Relaxed structures from a DFT study of the aqueous equilibrium [La(H2O)9]³⁺ + C2H3O2⁻ ⇌ [La(C2H3O2)(H2O)8]²⁺ + H2O; ligand, in any protonation state: acetate

They can include metastable forms and fragments. Learned potentials proposed many of the starting structures.

A dissolved species (2 C, 19 H, 1 La and 10 O atoms, charge +2, singlet), relaxed in B3LYP-D4 in a continuum of water:
32
pbc="F F F"
La 0.515 -0.464 -0.316
O -1.457 0.974 0.546
C -1.546 1.756 1.542
C -2.868 2.438 1.816
O -0.578 1.978 2.333
H -3.306 2 2.728
H -3.572 2.311 0.983
H -2.705 3.508 2.014
O 2.928 -1.293 0.418
O 1.483 1.863 0.521
O 2.394 0.426 -1.964
O 0.614 -0.494 2.35
O -1.954 -1.499 -0.578
O 0.412 -2.981 0.537
O -0.61 0.992 -2.251
O 0.637 -2.019 -2.454
H 3.105 -1.29 1.372
H 3.641 -0.768 0.021
H 0.877 2.045 1.28
H 2.377 1.836 0.895
H 2.334 0.108 -2.878
H 2.435 1.393 -2.033
H 0.034 -1.152 2.763
H 0.203 0.384 2.543
H -2.456 -0.715 -0.293
H -2.247 -1.677 -1.486
H -0.319 -3.506 0.175
H 1.209 -3.515 0.39
H -0.555 0.648 -3.156
H -1.552 1.161 -2.097
H 0.117 -2.837 -2.415
H 0.408 -1.611 -3.304

A dissolved species (2 C, 17 H, 1 La and 9 O atoms, charge +2, singlet), relaxed in B3LYP-D4 in a continuum of water:
29
pbc="F F F"
La 0.415 0.008 -0.061
O -2.122 -0.343 -0.64
C -2.402 -0.917 0.457
C -3.82 -1.351 0.739
O -1.499 -1.105 1.333
H -4.35 -1.593 -0.193
H -4.345 -0.511 1.223
H -3.839 -2.207 1.427
O -0.92 2.239 0.47
O 2.462 -0.528 -1.713
O 2.234 1.927 0.159
O 0.756 0.601 2.509
O -0.005 1.078 -2.445
O 0.127 -2.369 -1.225
O 2.219 -1.584 1.083
H -1.661 2.433 -0.126
H -0.392 3.052 0.493
H 3.261 -0.005 -1.54
H 2.27 -0.39 -2.654
H 2.003 2.677 0.73
H 2.533 2.326 -0.674
H 1.441 1.266 2.682
H -0.046 0.955 2.925
H -0.827 1.583 -2.546
H 0.691 1.649 -2.807
H 0.888 -2.964 -1.13
H -0.639 -2.891 -0.939
H 2.998 -1.772 0.536
H 2.569 -1.262 1.928

A dissolved species (2 C, 21 H, 1 La and 11 O atoms, charge +2, singlet), relaxed in B3LYP-D4 in a continuum of water:
35
pbc="F F F"
La 0.587 0.247 -0.18
O -1.94 -0.375 0.014
C -2.607 -0.998 0.898
C -4.052 -1.331 0.601
O -2.103 -1.372 2
H -4.488 -0.613 -0.107
H -4.646 -1.371 1.524
H -4.081 -2.331 0.135
O -1.185 1.335 -1.939
O 2.481 2.132 -0.865
O -0.453 0.821 2.353
O 1.438 0.364 -2.799
O -0.084 2.792 0.443
O 0.522 -1.883 1.372
O 2.823 -1.219 -0.567
O 2.531 0.525 1.687
O -0.126 -1.888 -1.642
H -0.996 0.987 -2.825
H -1.939 0.812 -1.608
H 2.195 2.965 -0.458
H 3.37 1.969 -0.514
H 0.183 0.731 3.078
H -1.066 0.055 2.441
H 1.888 -0.411 -3.171
H 2.124 1.048 -2.724
H -0.794 3.102 -0.141
H -0.516 2.593 1.294
H -0.415 -1.862 1.691
H 0.613 -2.711 0.878
H 3.306 -1.013 -1.383
H 3.395 -0.902 0.152
H 2.38 0.087 2.539
H 2.775 1.437 1.91
H -1.083 -1.945 -1.484
H -0.037 -1.776 -2.602

A dissolved species (2 C, 15 H, 1 La and 8 O atoms, charge +2, singlet), relaxed in B3LYP-D4 in a continuum of water:
26
pbc="F F F"
La -0.249 -0.118 -0.777
O 0.998 -1.207 1.073
C 1.376 -0.781 2.216
C 2.115 -1.74 3.12
O 1.182 0.408 2.6
H 3.193 -1.648 2.904
H 1.817 -2.779 2.927
H 1.958 -1.484 4.177
O -2.66 -1.115 -0.566
O 1.439 1.692 0.156
O -0.493 -1.975 -2.593
O 1.187 0.67 -2.798
O -1.319 0.828 1.453
O -1.501 2.09 -1.385
H -3.162 -1.32 -1.371
H -3.279 -0.643 0.013
H 1.135 2.611 0.111
H 1.427 1.449 1.113
H -1.367 -2.336 -2.816
H -0.013 -1.916 -3.434
H 0.795 0.668 -3.686
H 1.637 1.525 -2.714
H -1.644 1.74 1.42
H -0.52 0.849 2.031
H -1.766 2.21 -2.311
H -2.284 2.322 -0.861

A dissolved species (2 C, 17 H, 1 La and 9 O atoms, charge +2, singlet), relaxed in B3LYP-D4 in a continuum of water:
29
pbc="F F F"
La -0.322 -0.341 0.525
O 0.162 1.133 -1.437
C 1.116 1.861 -1.868
C 0.889 2.597 -3.172
O 2.225 1.975 -1.279
H 1.669 3.347 -3.354
H -0.103 3.072 -3.173
H 0.903 1.862 -3.994
O -1.411 -2.744 0.914
O -1.888 -0.984 -1.528
O 0.723 -1.43 2.677
O -2.816 0.224 1.197
O 2.139 0.488 0.884
O -0.381 1.853 1.969
O 1.136 -2.093 -0.793
H 1.344 -0.882 3.183
H 0.368 2.054 2.553
H -2.273 -2.737 1.36
H 2.274 1.064 0.069
H 1.653 -2.701 -0.239
H -3.498 -0.307 0.754
H -1.96 -1.934 -1.712
H -1.55 -0.589 -2.348
H -0.871 -3.37 1.422
H 2.806 -0.212 0.83
H 1.784 -1.689 -1.392
H -3.061 0.223 2.136
H 0.12 -1.813 3.334
H -1.176 2.071 2.479

A dissolved species (2 C, 15 H, 1 La and 8 O atoms, charge +2, singlet), relaxed in B3LYP-D4 in a continuum of water:
26
pbc="F F F"
La 0.193 -0.048 -0.274
O -2.171 -0.141 0.787
C -1.761 0.041 1.978
C -2.74 0.011 3.123
O -0.522 0.213 2.208
H -2.778 -1.022 3.51
H -2.409 0.666 3.94
H -3.749 0.288 2.788
O 2.071 -1.599 0.736
O 1.826 -0.001 -2.358
O -0.152 -2.534 -1.024
O -1.467 -0.097 -2.327
O 2.032 1.547 0.762
O -0.179 2.418 -1.071
H -0.578 -2.679 -1.884
H 2.189 1.443 1.714
H 2.155 0.869 -2.636
H 2.821 -1.119 1.122
H -1.09 0.134 -3.19
H 0.532 3.062 -0.927
H 2.469 -2.281 0.171
H -0.522 2.598 -1.96
H 2.913 1.526 0.355
H -2.266 0.449 -2.244
H 0.572 -3.178 -0.98
H 2.612 -0.568 -2.317

A dissolved species (2 C, 19 H, 1 La and 10 O atoms, charge +2, singlet), relaxed in B3LYP-D4 in a continuum of water:
32
pbc="F F F"
La 0.262 -0.093 -0.721
O 0.045 0.122 1.834
C -0.972 0.213 2.591
C -0.748 0.499 4.059
O -2.16 0.112 2.16
H 0.244 0.16 4.386
H -1.535 0.041 4.674
H -0.802 1.592 4.202
O 2.445 -0.191 -2.224
O -1.786 -1.592 0.037
O -1.75 1.571 -0.162
O 1.655 -1.983 0.539
O -1.306 -0.036 -2.869
O 0.611 2.221 -1.973
O 0.371 -2.382 -2.102
O 2.211 1.23 0.576
H 2.618 -1.089 -2.548
H 3.269 0.087 -1.792
H -2.521 -1.644 -0.593
H -2.122 -1.063 0.803
H -2.12 1.134 0.64
H -2.462 1.559 -0.819
H 1.835 -1.724 1.457
H 2.519 -2.216 0.165
H -2.121 -0.559 -2.807
H -1.594 0.851 -3.137
H 0.35 3.017 -1.485
H 1.511 2.397 -2.289
H -0.271 -2.449 -2.826
H 0.229 -3.177 -1.564
H 1.785 1.227 1.452
H 2.311 2.166 0.339

A dissolved species (2 C, 17 H, 1 La and 9 O atoms, charge +2, singlet), relaxed in B3LYP-D4 in a continuum of water:
29
pbc="F F F"
La 0.104 -0.491 -0.316
O -1.056 1.416 1.103
C 0.035 1.857 1.582
C 0.03 3.088 2.455
O 1.136 1.289 1.299
H 0.13 3.969 1.799
H 0.881 3.082 3.149
H -0.917 3.179 3.004
O -0.706 -1.413 2.056
O -0.491 -3.07 -0.639
O 0.116 -1.068 -2.915
O 2.425 0.295 -1.338
O 2.024 -2.014 0.688
O -0.453 1.662 -1.812
O -2.494 -0.691 -0.751
H -1.324 -0.796 2.479
H -1.169 -2.265 2.035
H -1.425 -3.302 -0.513
H 0.002 -3.686 -0.075
H -0.327 -0.421 -3.487
H -0.279 -1.924 -3.143
H 2.45 0.375 -2.305
H 2.74 1.15 -1.004
H 2.906 -1.609 0.675
H 1.885 -2.293 1.607
H -0.767 2.379 -1.238
H 0.308 2.032 -2.286
H -3.003 0.072 -0.432
H -2.761 -0.803 -1.678

A dissolved species (2 C, 15 H, 1 La and 8 O atoms, charge +2, singlet), relaxed in B3LYP-D4 in a continuum of water:
26
pbc="F F F"
La 0.269 0.393 -0.148
O -1.337 -1.182 1.168
C -1.75 -1.795 0.134
C -2.774 -2.893 0.269
O -1.322 -1.467 -1.019
H -2.631 -3.658 -0.506
H -2.739 -3.346 1.269
H -3.774 -2.449 0.126
O -1.609 2.01 0.706
O 2.152 2.228 0.039
O 1.81 -1.645 0.49
O -0.441 1.964 -2.122
O 1.642 -0.306 -2.296
O 0.919 0.695 2.375
H 1.571 -1.241 -2.547
H 0.153 2.031 -2.887
H 0.393 0.154 2.985
H 2.897 2.088 0.644
H 2.668 -1.705 0.041
H -1.559 2.947 0.46
H -1.792 2.004 1.659
H 2.595 -0.123 -2.274
H -0.746 2.869 -1.949
H 2.006 -1.762 1.433
H 0.856 1.6 2.721
H 2.543 2.589 -0.773

A dissolved species (2 C, 13 H, 1 La and 7 O atoms, charge +2, singlet), relaxed in B3LYP-D4 in a continuum of water:
23
pbc="F F F"
La 0.344 -0.192 -0.213
O -0.612 1.77 1.165
C -1.677 1.878 0.475
C -2.684 2.949 0.803
O -1.877 1.099 -0.511
H -3.698 2.629 0.529
H -2.437 3.843 0.205
H -2.637 3.224 1.865
O 2.143 0.166 1.625
O -1.081 -1.696 -1.808
O 1.932 0.798 -2.028
O -0.559 -1.984 1.443
O 1.938 -2.236 -0.765
H 2.686 -0.576 1.934
H -0.896 -2.821 1.086
H 1.915 -2.996 -0.162
H -1.801 -1.291 -2.317
H 2.017 0.322 -2.87
H 2.84 1.014 -1.762
H 2.88 -2.046 -0.9
H 1.916 0.675 2.42
H -0.014 -2.229 2.208
H -0.636 -2.303 -2.421

A dissolved species (2 C, 15 H, 1 La and 8 O atoms, charge +2, singlet), relaxed in B3LYP-D4 in a continuum of water:
26
pbc="F F F"
La 0.39 -0.586 -0.071
O -0.704 1.642 -0.15
C -1.827 2.104 -0.548
C -2.068 3.585 -0.344
O -2.718 1.396 -1.088
H -1.27 4.157 -0.842
H -2.011 3.816 0.732
H -3.045 3.895 -0.735
O -1.843 -1.08 -1.269
O 2.786 -1.406 0.71
O -0.258 -2.603 1.474
O 1.018 -2.591 -1.64
O 2.108 0.765 -1.476
O 0.516 0.304 2.394
H 2.131 1.73 -1.373
H -2.285 -0.176 -1.225
H 3.394 -0.717 1.023
H 1.251 0.004 2.952
H -0.874 -2.437 2.206
H 0.312 -3.164 -1.978
H 3.036 0.483 -1.503
H 2.791 -2.081 1.407
H 1.724 -3.19 -1.35
H 0.482 1.268 2.505
H -0.582 -3.411 1.045
H -2.454 -1.709 -0.855

A dissolved species (2 C, 17 H, 1 La and 9 O atoms, charge +2, singlet), relaxed in B3LYP-D4 in a continuum of water:
29
pbc="F F F"
La -0.308 -0.521 0.349
O 0.201 1.057 -1.581
C 0.883 2.129 -1.62
C 0.961 2.88 -2.93
O 1.47 2.609 -0.603
H 1.906 3.434 -3.011
H 0.136 3.613 -2.951
H 0.836 2.203 -3.786
O -1.413 -2.924 0.728
O -1.86 -1.148 -1.687
O 0.394 -1.234 2.775
O -2.648 -0.166 1.506
O 2.173 0.319 0.741
O -0.399 1.931 1.317
O 1.291 -2.36 -0.63
H 1.023 -0.663 3.244
H 0.308 2.36 0.777
H -2.37 -2.934 0.887
H 2.116 1.201 0.296
H 0.992 -3.281 -0.561
H -2.994 -0.902 2.035
H -2.003 -2.091 -1.864
H -1.584 -0.766 -2.535
H -1.033 -3.445 1.453
H 2.87 -0.166 0.274
H 2.221 -2.37 -0.353
H -2.732 0.62 2.07
H -0.306 -1.43 3.418
H -0.132 2.045 2.242

A dissolved species (2 C, 17 H, 1 La and 9 O atoms, charge +2, singlet), relaxed in B3LYP-D4 in a continuum of water:
29
pbc="F F F"
La -0.23 -0.426 0.487
O 0.094 1.21 -1.383
C 1.03 1.962 -1.811
C 0.765 2.739 -3.084
O 2.154 2.065 -1.249
H 1.492 3.551 -3.221
H -0.259 3.139 -3.086
H 0.851 2.043 -3.936
O -1.228 -2.853 0.934
O -1.787 -1.152 -1.533
O 0.535 -1.222 2.881
O -2.687 0.164 1.228
O 2.227 0.399 0.787
O -0.278 1.854 1.83
O 1.298 -2.023 -0.952
H 0.963 -0.556 3.441
H 0.586 2.167 2.141
H -2.096 -3.047 0.547
H 2.303 1.048 0.02
H 1.009 -2.944 -1.056
H -3.364 -0.514 1.08
H -1.926 -2.103 -1.667
H -1.48 -0.816 -2.39
H -1.307 -3.107 1.868
H 2.926 -0.259 0.656
H 2.236 -2.074 -0.713
H -2.836 0.485 2.132
H -0.127 -1.648 3.45
H -0.867 1.919 2.598

A dissolved species (2 C, 17 H, 1 La and 9 O atoms, charge +2, singlet), relaxed in B3LYP-D4 in a continuum of water:
29
pbc="F F F"
La 0.418 0.004 -0.058
O -2.119 -0.342 -0.641
C -2.405 -0.907 0.46
C -3.826 -1.327 0.742
O -1.504 -1.097 1.337
H -4.353 -1.582 -0.187
H -4.349 -0.473 1.207
H -3.856 -2.169 1.446
O -0.918 2.236 0.465
O 2.463 -0.526 -1.713
O 2.244 1.912 0.175
O 0.76 0.585 2.516
O -0.01 1.092 -2.429
O 0.129 -2.364 -1.239
O 2.219 -1.595 1.077
H -1.68 2.383 -0.119
H -0.405 3.059 0.424
H 3.254 0.015 -1.557
H 2.262 -0.411 -2.655
H 2.014 2.667 0.74
H 2.566 2.303 -0.652
H 1.433 1.259 2.7
H -0.048 0.914 2.94
H -0.812 1.631 -2.514
H 0.702 1.633 -2.804
H 0.891 -2.958 -1.157
H -0.635 -2.891 -0.959
H 3.001 -1.778 0.532
H 2.566 -1.274 1.924

A dissolved species (2 C, 17 H, 1 La and 9 O atoms, charge +2, singlet), relaxed in B3LYP-D4 in a continuum of water:
29
pbc="F F F"
La 0.425 0.013 -0.057
O -2.111 -0.344 -0.637
C -2.395 -0.905 0.467
C -3.815 -1.329 0.751
O -1.494 -1.085 1.345
H -4.341 -1.589 -0.177
H -4.34 -0.477 1.214
H -3.84 -2.17 1.457
O -0.91 2.249 0.452
O 2.476 -0.516 -1.708
O 2.229 1.939 0.176
O 0.78 0.583 2.522
O 0.008 1.081 -2.443
O 0.139 -2.362 -1.223
O 2.227 -1.589 1.077
H -1.772 2.28 0.007
H -0.47 3.08 0.212
H 3.273 0.008 -1.533
H 2.282 -0.373 -2.648
H 1.966 2.709 0.705
H 2.568 2.308 -0.655
H 1.398 1.309 2.7
H -0.042 0.835 2.973
H -0.821 1.575 -2.55
H 0.7 1.666 -2.789
H 0.907 -2.95 -1.146
H -0.617 -2.893 -0.926
H 2.997 -1.798 0.523
H 2.593 -1.252 1.91

A dissolved species with 12 outer waters (2 C, 41 H, 1 La and 21 O atoms, charge +2, singlet), relaxed in B3LYP-D4 in a continuum of water:
65
pbc="F F F"
La -0.255 0.175 0.243
O -2.749 -0.834 0.312
C -2.705 -1.122 1.544
C -3.906 -1.699 2.243
O -1.641 -0.895 2.206
H -4.616 -2.131 1.525
H -4.408 -0.883 2.789
H -3.597 -2.453 2.981
O -2.121 2.139 0.599
O 1.861 0.074 -1.385
O 0.373 2.684 -0.421
O 0.437 1.498 2.461
O -1.33 0.566 -2.149
O -0.267 -2.348 -0.583
O 1.75 -1.095 1.525
H -2.873 1.974 -0.012
H -1.567 2.82 0.176
H 2.66 0.324 -0.867
H 1.949 0.5 -2.271
H 1.224 2.921 0.007
H 0.457 2.812 -1.391
H 1.156 2.114 2.187
H -0.309 2.044 2.811
H -2.27 0.813 -2.001
H -0.902 1.35 -2.574
H 0.471 -2.531 -1.206
H -0.062 -2.904 0.202
H 1.586 -2.062 1.462
H 1.735 -0.909 2.493
O -1.88 2.696 3.26
H -2.176 2.585 2.328
H -1.904 3.65 3.425
O 2.029 0.928 -3.997
H 2.888 1.152 -4.385
H 1.763 0.045 -4.38
O -1.419 -1.441 -4.04
H -1.416 -0.717 -3.368
H -2.051 -1.156 -4.716
O 2.53 2.85 1.272
H 3.116 2.082 1.065
H 3.105 3.558 1.599
O -0.386 -2.536 3.96
H 0.314 -1.9 4.214
H -0.984 -1.978 3.406
O 3.729 0.501 0.565
H 4.652 0.21 0.605
H 3.187 -0.201 1
O 1.237 -1.527 -4.765
H 0.262 -1.501 -4.6
H 1.584 -2.005 -3.98
O 0.661 -3.633 1.693
H 0.29 -3.374 2.577
H 1.029 -4.523 1.792
O 1.952 -2.504 -2.246
H 2.093 -1.59 -1.892
H 2.716 -3.026 -1.96
O 0.14 2.633 -3.156
H 0.848 2.11 -3.609
H -0.166 3.3 -3.789
O 1.435 -0.364 4.158
H 2.185 -0.053 4.686
H 1.055 0.436 3.715
O -3.892 1.043 -1.196
H -4.811 1.081 -1.5
H -3.796 0.228 -0.65

A dissolved species with 12 outer waters (2 C, 41 H, 1 La and 21 O atoms, charge +2, singlet), relaxed in B3LYP-D4 in a continuum of water:
65
pbc="F F F"
La -0.226 -0.363 -0.303
O -2.702 -1.252 -0.916
C -2.858 -1.864 0.183
C -4.199 -2.439 0.555
O -1.884 -1.955 0.996
H -4.801 -2.65 -0.338
H -4.73 -1.686 1.162
H -4.081 -3.343 1.166
O -2.185 1.391 0.355
O 1.872 -0.35 -2.012
O 0.855 2.038 -0.101
O 0.02 0.248 2.239
O -0.951 0.785 -2.611
O -0.16 -2.655 -1.705
O 1.439 -2.093 0.755
H -2.809 1.497 -0.393
H -1.832 2.283 0.577
H 2.321 0.482 -2.293
H 1.531 -0.749 -2.838
H 0.334 2.621 0.499
H 0.799 2.469 -0.986
H 0.372 -0.51 2.759
H -0.873 0.412 2.613
H -1.902 1.025 -2.577
H -0.441 1.616 -2.747
H -0.08 -2.371 -2.644
H 0.676 -3.101 -1.498
H 2.365 -1.8 0.586
H 1.345 -2.178 1.73
O -3.633 1.017 -1.979
H -3.591 0.077 -1.681
H -4.504 1.152 -2.38
O 6.161 -2.327 -0.565
H 6.057 -3.234 -0.892
H 6.734 -1.897 -1.22
O -0.885 3.597 1.328
H -1.109 3.534 2.293
H -1.005 4.525 1.077
O 0.749 2.942 -2.707
H 1.704 2.735 -2.841
H 0.624 3.87 -2.956
O -1.659 3.181 3.898
H -2.06 2.3 3.718
H -0.928 3.006 4.511
O 3.63 1.799 0.127
H 3.775 0.826 0.147
H 2.654 1.899 0.196
O 3.271 1.973 -2.571
H 3.576 2.013 -1.628
H 4.065 1.952 -3.125
O 0.139 -1.271 -4.037
H -0.39 -0.494 -3.737
H -0.016 -1.374 -4.987
O -1.652 -3.186 3.365
H -2.277 -2.805 4
H -1.854 -2.743 2.498
O -2.634 0.782 2.954
H -2.728 0.917 1.981
H -3.232 0.061 3.197
O 3.781 -0.997 -0.123
H 4.615 -1.48 -0.33
H 3.276 -0.925 -0.961
O 0.827 -2.097 3.437
H -0.048 -2.553 3.554
H 1.352 -2.279 4.23

A dissolved species with 12 outer waters (2 C, 43 H, 1 La and 22 O atoms, charge +2, singlet), relaxed in B3LYP-D4 in a continuum of water:
68
pbc="F F F"
La -0.294 -0.117 0.421
O -2.107 1.53 1.46
C -2.088 2.307 2.468
C -3.283 3.209 2.682
O -1.113 2.356 3.272
H -4.207 2.611 2.67
H -3.345 3.92 1.843
H -3.208 3.764 3.625
O 2.077 -1.175 1.088
O 0.881 2.114 1.354
O 1.537 0.878 -1.373
O -0.174 -0.19 3.094
O -2.716 -0.934 -0.276
O -0.815 -2.633 1.204
O -1.34 1.459 -1.56
O 0.301 -1.778 -1.547
H 2.288 -0.95 2.028
H 2.824 -0.78 0.576
H 0.341 2.316 2.151
H 1.823 2.05 1.648
H 1.359 0.525 -2.259
H 1.343 1.842 -1.43
H -0.837 -0.835 3.44
H -0.512 0.712 3.317
H -3.321 -0.172 -0.377
H -2.81 -1.434 -1.119
H -1.208 -3.124 0.447
H 0.022 -3.126 1.398
H -0.847 2.305 -1.513
H -2.279 1.669 -1.369
H -0.178 -2.628 -1.449
H -0.067 -1.371 -2.367
O 2.519 -0.316 3.665
H 1.541 -0.201 3.641
H 2.886 0.511 3.289
O 0.545 3.401 -0.999
H 0.88 4.3 -1.128
H 0.673 3.172 -0.046
O -2.874 -2.213 -2.738
H -3.706 -2.215 -3.232
H -2.268 -1.576 -3.194
O 1.633 -3.81 1.565
H 1.833 -4.408 0.83
H 1.979 -2.927 1.287
O 3.495 1.774 2.045
H 3.826 1.313 1.235
H 4.072 2.541 2.178
O 3.941 0.321 -0.215
H 4.695 0.025 -0.776
H 3.209 0.592 -0.815
O 6.102 -0.552 -1.687
H 5.947 -1.407 -2.117
H 6.363 0.039 -2.412
O -1.002 -0.429 -3.53
H -1.128 0.368 -2.964
H -0.713 -0.123 -4.421
O -3.871 1.597 -0.492
H -3.358 1.712 0.354
H -4.674 2.133 -0.421
O -1.476 -3.919 -1.153
H -2.089 -3.505 -1.803
H -1.401 -4.855 -1.39
O -0.208 0.271 -6.073
H -0.549 1.122 -6.39
H 0.755 0.346 -6.167
O -2.054 -2.122 3.578
H -1.86 -2.812 4.229
H -1.712 -2.469 2.719

A dissolved species with 12 outer waters (2 C, 43 H, 1 La and 22 O atoms, charge +2, singlet), relaxed in B3LYP-D4 in a continuum of water:
68
pbc="F F F"
La -0.284 0.77 -0.27
O -2.187 2.316 0.675
C -2.405 2.787 1.832
C -3.586 3.713 2.023
O -1.656 2.544 2.829
H -4.041 3.568 3.013
H -4.335 3.578 1.232
H -3.214 4.751 1.977
O 2.164 -0.236 0.174
O 0.706 2.676 1.326
O 1.489 2.375 -1.606
O -0.543 0.148 2.286
O -2.752 -0.182 -0.404
O -0.415 -1.923 -0.1
O -1.556 2.305 -2.035
O 0.153 -0.182 -2.682
H 2.225 -0.351 1.157
H 2.881 0.399 -0.054
H 0.04 2.718 2.047
H 1.591 2.524 1.749
H 1.391 2.284 -2.566
H 1.231 3.306 -1.387
H -1.006 -0.678 2.536
H -1.024 0.931 2.656
H -3.285 0.609 -0.222
H -3.101 -0.567 -1.243
H -0.998 -2.361 -0.76
H 0.473 -2.324 -0.266
H -1.885 1.789 -2.808
H -2.34 2.591 -1.539
H 0.403 -1.117 -2.859
H -0.574 0.03 -3.308
O 2.827 -4.437 1.401
H 3.772 -4.425 1.618
H 2.383 -3.988 2.162
O -1.037 -2.55 2.461
H -0.885 -2.442 1.487
H -1.793 -3.148 2.555
O 3.869 1.844 -0.395
H 3.128 2.159 -0.966
H 4.658 1.807 -0.956
O 3.188 2.161 2.32
H 3.592 2.059 1.433
H 3.012 1.247 2.622
O -3.486 -1.366 -2.766
H -4.376 -1.708 -2.934
H -2.895 -2.155 -2.655
O 2.071 -0.389 2.892
H 2.025 -1.333 3.165
H 1.125 -0.122 2.809
O 0.855 -2.842 -3.06
H 1.367 -3.146 -3.824
H 1.429 -2.962 -2.263
O 2.13 -2.815 -0.682
H 2.36 -1.896 -0.406
H 2.44 -3.416 0.04
O 0.673 4.702 -0.496
H 0.671 4.115 0.299
H 1.362 5.363 -0.326
O -2.122 0.568 -4.063
H -2.73 -0.144 -3.744
H -2.309 0.702 -5.003
O -1.675 -3.275 -2.192
H -1.903 -4.208 -2.072
H -0.796 -3.26 -2.645
O 1.489 -3.071 3.381
H 1.484 -3.449 4.274
H 0.538 -2.974 3.123
